Relaxed structures from a DFT study of interstitial O at the coincidence interface of C54 TiSi2(001) with Ti-terminated TiN(111)

They can include metastable forms and reference structures, such as a clean host or a free molecule. Learned potentials proposed many of the starting structures, and made any amorphous part.

A slab (N57OSi84Ti118, net moment 9.5 μB), relaxed in r2SCAN with the first 59 atoms held:
260
Lattice="11.873 4.1324 0 2.3153 12.3972 0 0 0 33.44" pbc="T T F"
N 5.993 2.881 12.629
N 10.833 10.036 12.637
N 9.554 12.662 12.638
N 11.152 15.067 12.637
N 1.489 0.721 12.671
N 3.136 3.07 12.661
N 10.489 5.062 12.72
N 7.623 5.269 12.656
N 4.684 5.479 12.679
N 1.853 5.725 12.714
N 12.097 7.457 12.729
N 9.222 7.666 12.7
N 6.315 7.886 12.724
N 3.45 8.088 12.681
N 7.937 10.29 12.687
N 5.061 10.464 12.736
N 2.166 10.709 12.698
N 12.441 12.46 12.67
N 6.671 12.865 12.661
Ti 6.109 4.567 13.722
Ti 10.93 11.698 13.731
Ti 4.564 2.109 13.843
Ti 7.717 6.919 13.849
Ti 9.324 9.356 13.83
Ti 5.141 12.143 13.834
Ti 1.655 2.391 13.873
Ti 8.968 4.285 13.901
Ti 3.227 4.673 13.916
Ti 4.81 7.104 13.888
Ti 1.941 7.447 13.91
Ti 12.232 9.164 13.885
Ti 3.497 9.743 13.884
Ti 8.077 11.992 13.892
Ti 2.341 12.381 13.874
Ti 12.467 14.15 13.855
Ti 9.672 14.332 13.866
Ti 10.572 6.721 13.986
Ti 6.492 9.552 13.988
Si 6.182 6.657 16.047
Si 10.833 9.557 16.049
Si 13.532 13.508 16.039
Si 8.488 13.602 16.032
Si 1.203 1.204 16.094
Si 3.486 2.709 16.054
Si 8.522 5.519 16.061
Si 8.543 10.79 16.062
Si 3.856 11.013 16.078
Si 10.798 15.091 16.07
Ti 6.071 3.892 16.218
Si 3.765 5.577 16.19
Si 1.316 6.602 16.196
Ti 10.915 12.4 16.217
Ti 1.279 3.96 16.28
Ti 10.782 3.991 16.3
Ti 3.899 8.213 16.301
Ti 8.494 8.15 16.286
Ti 6.212 12.269 16.264
Si 6.184 9.599 16.443
Si 10.831 6.714 16.457
Ti 4.488 2.155 6.504
Ti 1.608 2.373 6.511
Ti 8.991 4.333 6.507
Ti 6.106 4.551 6.503
Ti 3.222 4.767 6.507
Ti 10.603 6.722 6.513
Ti 7.722 6.941 6.51
Ti 4.84 7.161 6.512
Ti 1.958 7.377 6.51
Ti 12.215 9.114 6.511
Ti 9.335 9.328 6.511
Ti 6.455 9.548 6.514
Ti 3.575 9.77 6.515
Ti 10.95 11.723 6.502
Ti 8.069 11.939 6.505
Ti 5.189 12.158 6.512
Ti 2.312 12.38 6.511
Ti 12.569 14.12 6.505
Ti 9.687 14.336 6.499
N 2.988 1.429 7.669
N 7.487 3.607 7.662
N 4.602 3.824 7.663
N 1.723 4.041 7.671
N 11.983 5.781 7.675
N 9.105 5.998 7.674
N 6.219 6.217 7.67
N 3.337 6.436 7.67
N 10.717 8.386 7.674
N 7.835 8.604 7.674
N 4.955 8.823 7.676
N 2.077 9.044 7.673
N 12.332 10.782 7.669
N 9.449 10.995 7.667
N 6.569 11.213 7.671
N 3.691 11.435 7.677
N 11.066 13.393 7.662
N 8.183 13.608 7.662
N 12.685 15.787 7.67
Ti 1.488 0.704 8.904
Ti 5.984 2.88 8.884
Ti 3.102 3.097 8.897
Ti 10.485 5.057 8.91
Ti 7.602 5.276 8.893
Ti 4.717 5.49 8.892
Ti 1.841 5.707 8.904
Ti 12.099 7.447 8.909
Ti 9.216 7.665 8.908
Ti 6.334 7.882 8.91
Ti 3.455 8.1 8.91
Ti 10.832 10.054 8.895
Ti 7.947 10.27 8.903
Ti 5.069 10.488 8.909
Ti 2.19 10.711 8.903
Ti 12.447 12.45 8.89
Ti 9.564 12.664 8.885
Ti 6.682 12.879 8.895
Ti 11.183 15.062 8.893
N 4.486 2.15 10.164
N 1.604 2.374 10.188
N 8.989 4.336 10.173
N 6.1 4.553 10.16
N 3.214 4.766 10.177
N 10.604 6.72 10.19
N 7.723 6.94 10.186
N 4.831 7.161 10.185
N 1.955 7.378 10.178
N 12.216 9.111 10.184
N 9.33 9.321 10.183
N 6.448 9.542 10.194
N 3.571 9.765 10.191
N 10.947 11.72 10.165
N 8.058 11.936 10.171
N 5.184 12.152 10.183
N 12.565 14.125 10.173
N 9.678 14.332 10.156
N 14.18 16.515 10.19
Ti 7.493 3.609 11.425
Ti 4.593 3.826 11.432
Ti 6.208 6.224 11.443
Ti 12.336 10.777 11.444
Ti 9.438 10.984 11.431
Ti 11.062 13.397 11.429
Ti 8.186 13.605 11.437
Ti 2.983 1.427 11.451
Ti 1.724 4.044 11.482
Ti 11.985 5.787 11.489
Ti 9.107 5.997 11.475
Ti 3.337 6.426 11.472
Ti 10.722 8.378 11.473
Ti 7.82 8.6 11.484
Ti 4.952 8.828 11.498
Ti 2.057 9.044 11.457
Ti 6.563 11.204 11.478
Ti 3.681 11.436 11.461
Ti 12.684 15.79 11.474
Ti 4.931 1.94 18.234
Ti 12.067 14.342 18.235
Si 7.368 3.344 18.291
Si 2.593 3.356 18.335
Si 4.875 4.69 18.309
Ti 7.313 6.076 18.32
Si 2.537 8.792 18.337
Ti 9.692 10.207 18.315
Si 2.576 11.586 18.323
Si 12.118 11.6 18.309
Si 9.618 12.945 18.288
Si 4.857 12.962 18.302
Si 9.642 4.726 18.381
Ti 2.559 6.074 18.39
Ti 12.093 6.057 18.425
Si 4.995 7.458 18.409
Si 9.688 7.474 18.43
Si 7.312 8.81 18.423
Si 12.01 8.816 18.398
Ti 4.899 10.226 18.409
Si 7.353 11.554 18.359
Si 4.987 3.32 20.428
Si 7.245 12.957 20.436
Si 12.007 12.964 20.433
Ti 9.654 14.34 20.439
Si 12.062 15.719 20.444
Si 0.167 0.519 20.508
Ti 2.567 1.947 20.473
Si 2.53 4.681 20.5
Si 7.273 4.665 20.465
Ti 4.935 6.052 20.503
Ti 9.683 6.071 20.526
Si 7.341 7.447 20.518
Si 2.593 7.467 20.5
Si 12.09 7.477 20.516
Si 4.904 8.807 20.513
Si 9.652 8.839 20.518
Ti 2.555 10.198 20.479
Ti 7.311 10.213 20.518
Ti 12.062 10.23 20.497
Si 4.955 11.63 20.5
Si 9.723 11.621 20.459
Si 1.367 2.628 22.643
Si 6.118 2.628 22.57
Ti 3.776 4.011 22.596
Ti 8.53 4.013 22.595
Si 1.413 5.385 22.624
Si 6.187 5.398 22.605
Si 10.939 5.405 22.603
Si 3.709 6.765 22.626
Ti 6.121 8.138 22.634
Ti 10.873 8.144 22.634
Si 3.756 9.519 22.645
Si 6.055 10.875 22.598
Si 10.808 10.884 22.602
Ti 3.719 12.272 22.631
Ti 8.464 12.269 22.59
Ti 13.218 12.271 22.597
Si 6.124 13.66 22.568
Si 10.875 13.653 22.572
Si 13.187 15.019 22.572
Si 8.47 6.758 22.661
Si 8.522 9.524 22.658
Si 3.761 2.593 24.697
Ti 10.922 4.011 24.713
Si 3.799 5.389 24.742
Si 6.139 6.738 24.747
Si 10.916 6.731 24.749
Si 1.322 6.76 24.742
Si 10.856 9.544 24.745
Si 6.079 9.551 24.748
Ti 6.071 12.27 24.71
Si 8.489 13.675 24.696
Si 13.232 13.687 24.7
Si 10.82 15.003 24.699
Si 1.46 1.258 24.774
Ti 1.394 4.022 24.829
Ti 6.147 4.009 24.753
Si 8.598 5.37 24.773
Ti 3.728 8.127 24.83
Si 3.66 10.891 24.775
Si 8.395 10.913 24.77
Ti 10.847 12.272 24.754
Ti 8.497 8.142 24.852
Ti 5.047 2.003 26.827
Si 2.782 3.213 26.843
Si 7.546 3.487 26.794
Ti 2.561 6.074 26.825
Si 2.339 8.937 26.845
Si 9.446 12.796 26.792
Ti 11.947 14.278 26.829
Si 4.857 4.751 26.897
Ti 12.148 6.043 26.896
Ti 7.404 6.085 26.87
Si 9.883 7.295 26.886
Si 5.142 7.363 26.885
Si 11.851 8.918 26.884
Si 7.112 8.986 26.885
Ti 4.846 10.239 26.895
Ti 9.589 10.197 26.867
Si 12.139 11.53 26.898
Si 2.422 11.574 26.928
Si 5.015 12.972 26.925
Si 9.811 4.571 26.976
Si 7.183 11.71 26.972
O 9.65 14.34 27.663

A slab (N57OSi84Ti118, net moment 9.8 μB), relaxed in r2SCAN with the first 59 atoms held:
260
Lattice="11.873 4.1324 0 2.3153 12.3972 0 0 0 33.44" pbc="T T F"
N 5.993 2.881 12.629
N 10.833 10.036 12.637
N 9.554 12.662 12.638
N 11.152 15.067 12.637
N 1.489 0.721 12.671
N 3.136 3.07 12.661
N 10.489 5.062 12.72
N 7.623 5.269 12.656
N 4.684 5.479 12.679
N 1.853 5.725 12.714
N 12.097 7.457 12.729
N 9.222 7.666 12.7
N 6.315 7.886 12.724
N 3.45 8.088 12.681
N 7.937 10.29 12.687
N 5.061 10.464 12.736
N 2.166 10.709 12.698
N 12.441 12.46 12.67
N 6.671 12.865 12.661
Ti 6.109 4.567 13.722
Ti 10.93 11.698 13.731
Ti 4.564 2.109 13.843
Ti 7.717 6.919 13.849
Ti 9.324 9.356 13.83
Ti 5.141 12.143 13.834
Ti 1.655 2.391 13.873
Ti 8.968 4.285 13.901
Ti 3.227 4.673 13.916
Ti 4.81 7.104 13.888
Ti 1.941 7.447 13.91
Ti 12.232 9.164 13.885
Ti 3.497 9.743 13.884
Ti 8.077 11.992 13.892
Ti 2.341 12.381 13.874
Ti 12.467 14.15 13.855
Ti 9.672 14.332 13.866
Ti 10.572 6.721 13.986
Ti 6.492 9.552 13.988
Si 6.182 6.657 16.047
Si 10.833 9.557 16.049
Si 13.532 13.508 16.039
Si 8.488 13.602 16.032
Si 1.203 1.204 16.094
Si 3.486 2.709 16.054
Si 8.522 5.519 16.061
Si 8.543 10.79 16.062
Si 3.856 11.013 16.078
Si 10.798 15.091 16.07
Ti 6.071 3.892 16.218
Si 3.765 5.577 16.19
Si 1.316 6.602 16.196
Ti 10.915 12.4 16.217
Ti 1.279 3.96 16.28
Ti 10.782 3.991 16.3
Ti 3.899 8.213 16.301
Ti 8.494 8.15 16.286
Ti 6.212 12.269 16.264
Si 6.184 9.599 16.443
Si 10.831 6.714 16.457
Ti 4.488 2.155 6.504
Ti 1.608 2.373 6.511
Ti 8.991 4.333 6.507
Ti 6.106 4.551 6.503
Ti 3.222 4.767 6.507
Ti 10.603 6.722 6.513
Ti 7.722 6.941 6.51
Ti 4.84 7.161 6.512
Ti 1.958 7.377 6.51
Ti 12.215 9.114 6.511
Ti 9.335 9.328 6.511
Ti 6.455 9.548 6.514
Ti 3.575 9.77 6.515
Ti 10.95 11.723 6.502
Ti 8.069 11.939 6.505
Ti 5.189 12.158 6.512
Ti 2.312 12.38 6.511
Ti 12.569 14.12 6.505
Ti 9.687 14.336 6.499
N 2.988 1.429 7.669
N 7.487 3.607 7.662
N 4.602 3.824 7.663
N 1.723 4.041 7.671
N 11.983 5.781 7.675
N 9.105 5.998 7.674
N 6.219 6.217 7.67
N 3.337 6.436 7.67
N 10.717 8.386 7.674
N 7.835 8.604 7.674
N 4.955 8.823 7.676
N 2.077 9.044 7.673
N 12.332 10.782 7.669
N 9.449 10.995 7.667
N 6.569 11.213 7.671
N 3.691 11.435 7.677
N 11.066 13.393 7.661
N 8.183 13.608 7.662
N 12.685 15.787 7.67
Ti 1.488 0.704 8.904
Ti 5.984 2.88 8.884
Ti 3.102 3.097 8.897
Ti 10.485 5.057 8.91
Ti 7.602 5.276 8.893
Ti 4.717 5.49 8.892
Ti 1.841 5.707 8.904
Ti 12.099 7.447 8.909
Ti 9.216 7.665 8.908
Ti 6.334 7.882 8.91
Ti 3.455 8.1 8.91
Ti 10.832 10.054 8.895
Ti 7.947 10.27 8.903
Ti 5.069 10.488 8.909
Ti 2.19 10.711 8.903
Ti 12.447 12.45 8.89
Ti 9.565 12.665 8.885
Ti 6.682 12.879 8.895
Ti 11.183 15.062 8.893
N 4.486 2.15 10.164
N 1.604 2.374 10.188
N 8.989 4.336 10.173
N 6.1 4.553 10.16
N 3.214 4.766 10.177
N 10.604 6.72 10.19
N 7.723 6.94 10.186
N 4.831 7.161 10.185
N 1.955 7.378 10.178
N 12.216 9.111 10.184
N 9.331 9.321 10.183
N 6.448 9.542 10.194
N 3.571 9.765 10.191
N 10.947 11.72 10.165
N 8.058 11.936 10.171
N 5.184 12.153 10.183
N 12.565 14.125 10.173
N 9.678 14.332 10.156
N 14.18 16.515 10.19
Ti 7.493 3.609 11.425
Ti 4.593 3.827 11.432
Ti 6.208 6.224 11.443
Ti 12.336 10.777 11.444
Ti 9.438 10.984 11.431
Ti 11.062 13.397 11.428
Ti 8.186 13.605 11.437
Ti 2.983 1.427 11.451
Ti 1.724 4.044 11.482
Ti 11.985 5.787 11.489
Ti 9.107 5.997 11.475
Ti 3.337 6.426 11.472
Ti 10.723 8.378 11.473
Ti 7.82 8.6 11.484
Ti 4.952 8.828 11.498
Ti 2.057 9.044 11.457
Ti 6.563 11.204 11.478
Ti 3.681 11.436 11.461
Ti 12.684 15.79 11.473
Ti 4.93 1.941 18.231
Ti 12.068 14.341 18.237
Si 7.368 3.344 18.289
Si 2.594 3.358 18.338
Si 4.873 4.689 18.31
Ti 7.312 6.074 18.317
Si 2.537 8.792 18.342
Ti 9.691 10.206 18.315
Si 2.577 11.587 18.326
Si 12.116 11.599 18.309
Si 9.621 12.945 18.286
Si 4.857 12.963 18.303
Si 9.641 4.724 18.384
Ti 2.557 6.073 18.392
Ti 12.093 6.056 18.427
Si 4.994 7.456 18.405
Si 9.687 7.47 18.433
Si 7.313 8.809 18.42
Si 12.01 8.813 18.396
Ti 4.899 10.227 18.406
Si 7.353 11.555 18.358
Si 4.988 3.322 20.429
Si 7.247 12.959 20.429
Si 12.01 12.961 20.438
Ti 9.652 14.343 20.434
Si 12.066 15.716 20.45
Si 0.164 0.522 20.516
Ti 2.566 1.946 20.477
Si 2.521 4.681 20.508
Si 7.275 4.665 20.463
Ti 4.932 6.054 20.5
Ti 9.688 6.067 20.534
Si 7.339 7.444 20.509
Si 2.588 7.469 20.506
Si 12.092 7.478 20.521
Si 4.907 8.806 20.504
Si 9.66 8.837 20.519
Ti 2.55 10.203 20.485
Ti 7.315 10.21 20.512
Ti 12.067 10.226 20.493
Si 4.955 11.631 20.492
Si 9.729 11.621 20.456
Si 1.366 2.631 22.648
Si 6.119 2.627 22.575
Ti 3.775 4.016 22.598
Ti 8.526 4.016 22.591
Si 6.177 5.388 22.601
Si 10.947 5.396 22.631
Si 3.699 6.755 22.625
Si 8.469 6.774 22.642
Ti 6.115 8.13 22.623
Ti 10.882 8.142 22.646
Si 3.756 9.502 22.621
Si 6.064 10.875 22.588
Si 10.816 10.867 22.588
Ti 3.73 12.27 22.622
Ti 8.467 12.274 22.58
Ti 13.212 12.27 22.618
Si 6.128 13.66 22.563
Si 10.876 13.666 22.555
Si 13.186 15.032 22.603
Si 1.42 5.413 22.659
Si 8.521 9.523 22.653
Si 3.803 2.603 24.68
Si 8.54 5.397 24.735
Si 6.097 6.736 24.74
Si 6.12 9.546 24.726
Si 3.708 10.847 24.728
Ti 6.107 12.268 24.694
Ti 10.822 12.288 24.69
Si 8.521 13.671 24.71
Si 13.242 13.678 24.738
Si 10.819 15.005 24.707
Si 1.461 1.237 24.759
Ti 1.366 3.997 24.839
Ti 6.133 4.009 24.766
Ti 10.919 4.013 24.791
Si 3.755 5.4 24.752
Si 10.87 6.742 24.771
Si 1.289 6.775 24.83
Ti 3.729 8.134 24.804
Ti 8.517 8.14 24.841
Si 10.892 9.564 24.768
Si 8.427 10.907 24.751
Si 2.721 3.059 26.779
Si 7.455 3.296 26.824
Ti 12.123 6.01 26.847
Si 7.137 8.901 26.846
Si 2.675 11.486 26.843
Ti 5.022 1.97 26.853
Si 4.779 4.7 26.882
Si 9.579 4.771 26.867
Ti 7.335 6.082 26.859
Si 5.087 7.364 26.871
Si 9.891 7.373 26.947
Si 2.3 8.782 26.865
Ti 4.896 10.168 26.878
Ti 9.624 10.22 26.865
Si 7.243 11.665 26.901
Si 4.968 12.851 26.91
Si 9.6 12.961 26.867
Ti 12.028 14.379 26.872
Ti 2.514 6.044 26.96
Si 11.92 8.907 27.042
Si 11.695 11.77 27.025
O 1.237 5.279 28.113

A slab (N57OSi84Ti118, net moment 9.6 μB), relaxed in r2SCAN with the first 59 atoms held:
260
Lattice="11.873 4.1324 0 2.3153 12.3972 0 0 0 33.44" pbc="T T F"
N 5.993 2.881 12.629
N 10.833 10.036 12.637
N 9.554 12.662 12.638
N 11.152 15.067 12.637
N 1.489 0.721 12.671
N 3.136 3.07 12.661
N 10.489 5.062 12.72
N 7.623 5.269 12.656
N 4.684 5.479 12.679
N 1.853 5.725 12.714
N 12.097 7.457 12.729
N 9.222 7.666 12.7
N 6.315 7.886 12.724
N 3.45 8.088 12.681
N 7.937 10.29 12.687
N 5.061 10.464 12.736
N 2.166 10.709 12.698
N 12.441 12.46 12.67
N 6.671 12.865 12.661
Ti 6.109 4.567 13.722
Ti 10.93 11.698 13.731
Ti 4.564 2.109 13.843
Ti 7.717 6.919 13.849
Ti 9.324 9.356 13.83
Ti 5.141 12.143 13.834
Ti 1.655 2.391 13.873
Ti 8.968 4.285 13.901
Ti 3.227 4.673 13.916
Ti 4.81 7.104 13.888
Ti 1.941 7.447 13.91
Ti 12.232 9.164 13.885
Ti 3.497 9.743 13.884
Ti 8.077 11.992 13.892
Ti 2.341 12.381 13.874
Ti 12.467 14.15 13.855
Ti 9.672 14.332 13.866
Ti 10.572 6.721 13.986
Ti 6.492 9.552 13.988
Si 6.182 6.657 16.047
Si 10.833 9.557 16.049
Si 13.532 13.508 16.039
Si 8.488 13.602 16.032
Si 1.203 1.204 16.094
Si 3.486 2.709 16.054
Si 8.522 5.519 16.061
Si 8.543 10.79 16.062
Si 3.856 11.013 16.078
Si 10.798 15.091 16.07
Ti 6.071 3.892 16.218
Si 3.765 5.577 16.19
Si 1.316 6.602 16.196
Ti 10.915 12.4 16.217
Ti 1.279 3.96 16.28
Ti 10.782 3.991 16.3
Ti 3.899 8.213 16.301
Ti 8.494 8.15 16.286
Ti 6.212 12.269 16.264
Si 6.184 9.599 16.443
Si 10.831 6.714 16.457
Ti 4.488 2.155 6.504
Ti 1.608 2.373 6.511
Ti 8.991 4.333 6.507
Ti 6.106 4.551 6.503
Ti 3.222 4.767 6.507
Ti 10.603 6.722 6.513
Ti 7.722 6.941 6.51
Ti 4.84 7.161 6.512
Ti 1.958 7.377 6.51
Ti 12.215 9.114 6.511
Ti 9.335 9.328 6.511
Ti 6.455 9.548 6.514
Ti 3.575 9.77 6.515
Ti 10.95 11.723 6.502
Ti 8.069 11.939 6.505
Ti 5.189 12.158 6.512
Ti 2.312 12.38 6.511
Ti 12.569 14.12 6.505
Ti 9.687 14.336 6.499
N 2.988 1.429 7.669
N 7.487 3.607 7.662
N 4.602 3.824 7.663
N 1.723 4.041 7.671
N 11.983 5.781 7.675
N 9.105 5.998 7.674
N 6.219 6.217 7.67
N 3.337 6.436 7.67
N 10.717 8.386 7.674
N 7.835 8.604 7.674
N 4.955 8.823 7.676
N 2.077 9.044 7.673
N 12.332 10.782 7.669
N 9.449 10.995 7.667
N 6.569 11.213 7.671
N 3.691 11.435 7.677
N 11.066 13.393 7.662
N 8.183 13.608 7.662
N 12.685 15.787 7.67
Ti 1.488 0.704 8.904
Ti 5.984 2.88 8.884
Ti 3.102 3.097 8.897
Ti 10.485 5.057 8.91
Ti 7.602 5.276 8.893
Ti 4.717 5.49 8.892
Ti 1.841 5.707 8.904
Ti 12.099 7.447 8.909
Ti 9.216 7.665 8.908
Ti 6.334 7.882 8.91
Ti 3.455 8.1 8.91
Ti 10.832 10.054 8.895
Ti 7.947 10.27 8.903
Ti 5.069 10.488 8.909
Ti 2.19 10.711 8.903
Ti 12.447 12.45 8.89
Ti 9.564 12.664 8.885
Ti 6.682 12.879 8.895
Ti 11.183 15.062 8.893
N 4.486 2.15 10.164
N 1.604 2.374 10.188
N 8.989 4.336 10.173
N 6.1 4.553 10.16
N 3.214 4.766 10.177
N 10.604 6.72 10.19
N 7.723 6.94 10.186
N 4.831 7.161 10.185
N 1.955 7.378 10.178
N 12.216 9.111 10.184
N 9.331 9.321 10.183
N 6.448 9.542 10.194
N 3.571 9.765 10.191
N 10.947 11.72 10.165
N 8.058 11.936 10.171
N 5.184 12.152 10.183
N 12.565 14.125 10.173
N 9.678 14.332 10.156
N 14.18 16.515 10.19
Ti 7.493 3.609 11.426
Ti 4.593 3.826 11.432
Ti 6.208 6.224 11.443
Ti 12.336 10.777 11.444
Ti 9.438 10.984 11.431
Ti 11.062 13.397 11.428
Ti 8.186 13.605 11.437
Ti 2.983 1.427 11.451
Ti 1.724 4.044 11.482
Ti 11.985 5.787 11.489
Ti 9.107 5.996 11.475
Ti 3.337 6.426 11.472
Ti 10.723 8.378 11.473
Ti 7.82 8.6 11.484
Ti 4.952 8.828 11.498
Ti 2.057 9.044 11.457
Ti 6.563 11.204 11.478
Ti 3.681 11.436 11.461
Ti 12.684 15.79 11.473
Ti 4.931 1.941 18.238
Ti 12.07 14.344 18.238
Si 7.369 3.344 18.294
Si 2.592 3.352 18.34
Si 4.872 4.685 18.31
Ti 7.311 6.073 18.321
Si 2.541 8.796 18.338
Ti 9.692 10.208 18.312
Si 2.579 11.589 18.323
Si 12.117 11.602 18.306
Si 4.856 12.963 18.307
Si 9.622 12.951 18.288
Si 9.637 4.722 18.387
Ti 2.557 6.072 18.389
Ti 12.091 6.054 18.426
Si 4.992 7.455 18.403
Si 9.685 7.468 18.43
Si 7.313 8.811 18.422
Si 12.008 8.812 18.391
Ti 4.903 10.23 18.407
Si 7.357 11.56 18.36
Si 4.996 3.319 20.444
Si 7.244 12.961 20.445
Si 12.005 12.966 20.436
Ti 9.651 14.344 20.444
Si 0.163 0.52 20.517
Ti 2.573 1.943 20.485
Si 2.535 4.679 20.502
Si 7.271 4.663 20.476
Ti 4.941 6.048 20.496
Ti 9.691 6.067 20.534
Si 7.339 7.445 20.51
Si 2.589 7.47 20.491
Si 12.094 7.475 20.513
Si 4.908 8.806 20.5
Si 9.661 8.838 20.504
Ti 2.545 10.209 20.479
Ti 7.308 10.217 20.515
Ti 12.068 10.226 20.485
Si 4.955 11.633 20.498
Si 9.721 11.625 20.451
Si 12.066 15.72 20.458
Si 1.356 2.629 22.631
Si 6.115 2.622 22.612
Ti 3.773 4.002 22.608
Ti 8.523 4.01 22.605
Si 1.403 5.386 22.634
Si 6.176 5.391 22.637
Si 10.94 5.386 22.64
Si 3.71 6.747 22.589
Si 8.459 6.75 22.634
Ti 6.114 8.135 22.627
Ti 10.869 8.135 22.623
Si 3.76 9.531 22.591
Si 8.52 9.515 22.621
Si 6.068 10.899 22.612
Si 10.826 10.887 22.574
Ti 3.729 12.282 22.627
Ti 8.481 12.281 22.592
Ti 13.227 12.28 22.602
Si 6.144 13.665 22.597
Si 10.887 13.675 22.558
Si 13.191 15.027 22.627
Si 3.781 2.614 24.73
Si 3.723 5.412 24.728
Si 8.502 5.396 24.744
Ti 3.717 8.132 24.714
Si 6.132 9.549 24.73
Si 10.878 9.563 24.713
Si 3.722 10.855 24.72
Si 8.468 10.879 24.716
Ti 10.884 12.285 24.696
Si 10.871 14.996 24.72
Si 1.442 1.265 24.76
Ti 1.372 4.001 24.828
Ti 6.142 4.004 24.826
Ti 10.912 4.015 24.828
Si 1.305 6.766 24.754
Si 6.041 6.769 24.783
Si 10.84 6.753 24.762
Ti 8.489 8.134 24.787
Ti 6.11 12.284 24.77
Si 8.561 13.643 24.756
Si 13.295 13.653 24.753
Ti 12.084 6.076 26.848
Si 7.08 8.666 26.821
Ti 9.601 10.154 26.842
Si 7.51 11.754 26.811
Ti 5.051 1.958 26.856
Si 2.797 3.246 26.871
Si 7.522 3.157 26.863
Si 9.499 4.768 26.881
Si 4.771 4.864 26.87
Ti 2.492 6.099 26.877
Ti 7.242 6.058 26.872
Si 9.801 7.393 26.909
Si 2.637 8.836 26.915
Si 11.87 8.942 26.856
Ti 4.988 10.266 26.854
Si 2.728 11.485 26.856
Si 11.95 11.582 26.908
Si 4.816 13.022 26.907
Ti 12.105 14.311 26.877
Si 4.812 7.576 26.986
Si 9.777 12.844 26.961
O 7.312 10.211 27.686
